Relaxed surfaces of La3SnO6 (R-3)

Miller indices refer to the conventional cell with roughly a = 10.3 Å, c = 11.5 Å. A slab's termination, or an adsorbate's site, needn't be the most stable one. Unless it was free, the lattice is the bulk crystal's, which may come from another functional.

A (0001) slab (60 La, 120 O and 20 Sn atoms), relaxed in r2SCAN+rVV10 with the first 78 atoms held:
200
Lattice="10.2684 0 0 0 17.7854 0 0 0 34.6354" pbc="T T F"
La 3.567 0.945 13.932
La 7.666 2.616 13.932
La 4.169 5.331 13.932
La 8.701 9.838 13.932
La 2.532 11.509 13.932
La 9.304 14.224 13.932
O 9.225 4.605 14.167
O 1.668 5.687 14.167
O 9.644 7.494 14.167
O 4.091 13.497 14.167
O 6.802 14.579 14.167
O 4.51 16.387 14.167
O 8.037 0.321 14.581
O 1.393 1.772 14.581
O 5.972 6.8 14.581
O 2.903 9.214 14.581
O 6.528 10.664 14.581
O 0.838 15.693 14.581
Sn 0 5.928 15.418
Sn 5.134 14.821 15.418
O 3.741 1.193 16.255
O 7.365 2.643 16.255
O 4.297 5.057 16.255
O 8.875 10.085 16.255
O 2.231 11.536 16.255
O 9.431 13.949 16.255
O 0.625 4.363 16.67
O 8.6 6.17 16.67
O 1.043 7.252 16.67
O 5.759 13.256 16.67
O 3.466 15.063 16.67
O 6.178 16.145 16.67
La 7.736 0.348 16.904
La 1.567 2.019 16.904
La 6.099 6.526 16.904
La 2.602 9.241 16.904
La 6.702 10.912 16.904
La 0.965 15.419 16.904
Sn 5.134 2.964 17.318
Sn 0 11.857 17.318
La 8.701 3.91 17.731
La 2.532 5.581 17.731
La 9.304 8.295 17.731
La 3.567 12.802 17.731
La 7.666 14.473 17.731
La 4.169 17.188 17.731
O 9.644 1.566 17.966
O 4.091 7.569 17.966
O 6.802 8.651 17.966
O 4.51 10.458 17.966
O 9.225 16.462 17.966
O 1.668 17.544 17.966
O 5.972 0.872 18.38
O 2.903 3.285 18.38
O 6.528 4.736 18.38
O 0.838 9.764 18.38
O 8.037 12.178 18.38
O 1.393 13.629 18.38
Sn 0 0 19.217
Sn 5.134 8.893 19.217
O 8.875 4.157 20.054
O 2.231 5.608 20.054
O 9.431 8.021 20.054
O 3.741 13.05 20.054
O 7.365 14.5 20.054
O 4.297 16.914 20.054
O 8.6 0.242 20.469
O 1.043 1.324 20.469
O 5.759 7.327 20.469
O 3.466 9.135 20.469
O 6.178 10.216 20.469
O 0.625 16.22 20.469
La 6.099 0.597 20.704
La 2.602 3.312 20.704
La 6.702 4.983 20.704
La 0.965 9.49 20.704
La 7.736 12.205 20.704
La 1.567 13.876 20.704
Sn 0.043 0.122 7.674
O 8.576 0.334 8.81
O 0.614 16.255 8.816
O 9.083 4.426 8.887
O 1.828 5.602 8.859
O 9.55 7.706 8.95
O 1.046 1.425 9.09
O 6.334 10.41 9.137
La 6.071 0.451 9.234
O 3.952 13.398 9.174
La 1.693 13.904 9.245
O 6.989 14.658 9.187
O 4.448 16.591 9.168
La 7.613 12.325 9.316
La 2.431 3.443 9.381
La 6.873 5.016 9.599
O 5.896 7.026 9.595
O 3.098 9.095 9.643
Sn 10.244 5.917 9.759
La 0.852 9.309 9.75
La 7.544 8.632 10.025
La 9.233 2.377 10.119
La 3.59 6.873 10.111
La 4.249 11.144 10.081
La 8.77 15.845 10.127
La 2.495 17.43 10.143
O 6.765 2.643 10.235
O 4.456 4.433 10.185
O 1.615 11.702 10.22
Sn 5.146 14.803 10.215
O 4.059 1.608 10.253
O 9.157 10.651 10.273
O 9.651 13.511 10.296
O 0.75 4.032 10.82
O 8.49 6.07 10.938
O 6.12 12.522 10.891
O 2.262 15.189 10.86
O 6.91 17.143 10.867
O 1.095 7.241 10.958
Sn 5.094 2.919 11.524
Sn 10.257 11.931 11.541
O 9.388 2.169 12.398
O 3.69 7.055 12.434
O 7.414 8.6 12.398
O 4.295 10.94 12.469
O 8.942 16.012 12.47
O 2.233 17.491 12.465
O 6.195 4.337 12.635
O 0.651 10.195 12.594
O 3.429 3.222 12.764
O 5.723 1.465 12.893
O 8.655 12.092 12.891
O 1.04 13.121 12.911
La 0.93 3.57 13.124
La 7.759 6.322 13.124
La 1.57 7.889 13.143
La 6.102 12.48 13.124
La 2.619 15.153 13.095
La 6.704 16.851 13.106
Sn 5.115 8.981 13.457
Sn 0.033 17.685 13.506
Sn 10.235 6.029 21.129
Sn 5.154 14.733 21.178
La 9.338 2.359 21.511
La 3.564 6.862 21.53
La 7.649 8.561 21.541
La 4.167 11.234 21.511
La 8.698 15.825 21.492
La 2.509 17.392 21.511
O 4.545 4.464 21.742
O 9.228 10.592 21.725
O 1.613 11.621 21.744
O 6.839 2.707 21.872
O 4.073 1.592 22
O 9.618 13.519 22.041
O 0.881 3.759 22.237
O 8.036 6.223 22.17
O 1.326 7.702 22.165
O 5.974 12.774 22.167
O 2.854 15.114 22.237
O 6.579 16.659 22.202
Sn 5.174 3.01 23.111
Sn 0.011 11.783 23.094
O 4.148 11.192 23.744
O 9.174 16.473 23.677
O 1.778 17.643 23.697
O 9.519 1.896 23.816
O 3.358 6.571 23.769
O 8.006 8.525 23.776
O 0.617 10.203 24.339
O 3.503 3.286 24.4
O 6.209 4.32 24.383
Sn 5.123 8.91 24.421
O 8.653 12.012 24.416
O 1.112 13.063 24.363
O 5.813 1.495 24.45
La 1.035 3.552 24.517
La 7.774 6.284 24.493
La 1.498 7.869 24.508
La 6.679 16.841 24.524
La 6.019 12.57 24.554
La 2.725 15.082 24.61
Sn 0.024 0.011 24.876
La 9.416 14.404 24.885
La 3.396 0.912 25.037
O 7.171 14.619 24.993
O 4.372 16.688 25.041
La 7.838 2.486 25.254
La 2.655 11.389 25.319
La 4.198 5.477 25.402
O 3.279 9.056 25.449
La 8.576 9.81 25.39
O 9.222 4.504 25.546
O 5.82 7.123 25.467
O 6.316 10.316 25.462
O 3.934 13.304 25.499
O 1.186 1.502 25.749
O 0.718 16.008 25.685
O 8.441 0.327 25.776
O 1.692 5.594 25.826
O 9.655 7.459 25.82
Sn 10.225 5.807 26.961

A (21-31) slab (36 La, 72 O and 12 Sn atoms), relaxed in r2SCAN+rVV10 with the first 32 atoms held:
120
Lattice="7.0413 0 0 -1.3379 15.2823 0 0 0 34.5942" pbc="T T F"
La -0.147 2.876 15.111
O 5.678 5.034 15.134
La 3.202 5.307 15.338
La 0.649 8.096 15.309
Sn 3.075 1.069 15.491
La 1.61 12.114 15.643
La 4.163 9.325 15.673
O -0.866 12.387 15.848
La 4.958 14.545 15.871
O 2.655 14.141 16.181
O 1.88 9.852 16.255
O 0.74 1.009 16.358
O 1.101 5.995 16.585
O 5.71 7.604 16.714
Sn 6.149 5.589 17.103
O 6.589 3.573 17.492
O 4.156 5.182 17.621
O 4.518 10.168 17.847
O 3.378 1.325 17.951
O 1.264 12.319 18.024
La -1.039 11.914 18.335
O 4.786 14.072 18.358
La 1.095 1.852 18.533
La 2.31 14.345 18.562
Sn 2.183 10.108 18.715
La 4.609 3.081 18.896
La 2.056 5.87 18.867
O -0.42 6.143 19.072
La 5.404 8.301 19.095
O 3.101 7.897 19.405
O 2.326 3.608 19.479
O -0.152 10.047 19.582
O 3.423 8.012 8.142
O 3.454 4.701 8.481
O 4.246 13.982 8.724
La 0.309 0.15 8.899
O 2.755 0.43 8.891
O 6.143 2.211 8.913
O -0.008 7.229 8.877
La 3.789 2.53 9.027
Sn 2.192 13.709 9.009
La 1.255 5.38 9.089
La 4.719 6.639 9.193
La 1.82 8.974 9.282
La 5.301 11.792 9.57
O 3.195 10.909 9.902
O -0.181 10.172 9.961
O -0.436 13.599 10.159
O 1.611 3.18 10.27
O 6.24 4.823 10.443
O 2.402 6.732 10.519
Sn 6.647 2.836 10.798
O 0.036 0.844 11.24
O 4.627 2.458 11.335
O 2.446 13.741 11.25
O 4.721 7.548 11.849
La -0.59 9.174 11.928
O 1.93 9.133 11.97
O 5.142 11.264 12.01
La 2.693 11.391 12.046
La 0.217 14.323 12.158
La 5.051 0.208 12.406
Sn 2.683 7.263 12.432
La 2.541 3.079 12.462
La 5.882 5.544 12.675
O 0.081 3.414 12.754
O 3.398 5.312 12.958
O 2.829 0.799 13.094
O 0.611 7.029 13.112
O 0.627 12.169 13.37
O 5.229 13.837 13.525
Sn 5.664 11.83 13.91
O 6.161 9.771 14.331
O 2.967 7.605 14.506
O 3.696 11.394 14.452
O 5.444 1.121 14.585
O 2.224 3.3 14.857
O 0.213 15.06 19.834
O 6.152 1.391 19.97
Sn 5.263 14.639 20.334
O 5.754 12.625 20.711
O 3.258 14.188 20.827
O 4.704 3.972 21.144
O 2.454 10.371 21.15
O 1.797 5.899 21.295
O 5.208 7.795 21.525
La 6.384 5.634 21.572
Sn 2.57 3.785 21.808
La 2.732 8.074 21.768
La 0.233 10.945 21.778
La 3.734 12.112 22.077
La 1.19 14.932 22.151
O -1.324 15.139 22.313
La 5.892 2.048 22.414
O 3.702 1.529 22.742
O 0.004 3.927 22.937
O 0.669 8.761 22.936
O 5.268 10.382 23.034
O 1.475 12.661 23.016
Sn 5.688 8.392 23.465
O 6.108 6.434 23.896
O 3.688 8.032 23.999
O 4.278 12.864 24.13
O 2.985 4.26 24.164
O 2.014 0.066 24.399
La 5.596 14.61 24.727
O 5.642 1.4 24.921
La 3.177 1.939 24.977
La 0.673 4.809 24.986
La 1.539 8.726 25.224
Sn 1.723 12.794 25.244
La 4.148 5.866 25.264
O 6.209 9.015 25.358
La 4.965 11.033 25.378
O 2.526 10.786 25.453
O -0.361 12.553 25.555
O 2.022 6.573 25.878
O 1.15 2.705 25.979
O 5.615 4.199 26.089
Sn 6.306 2.337 26.722
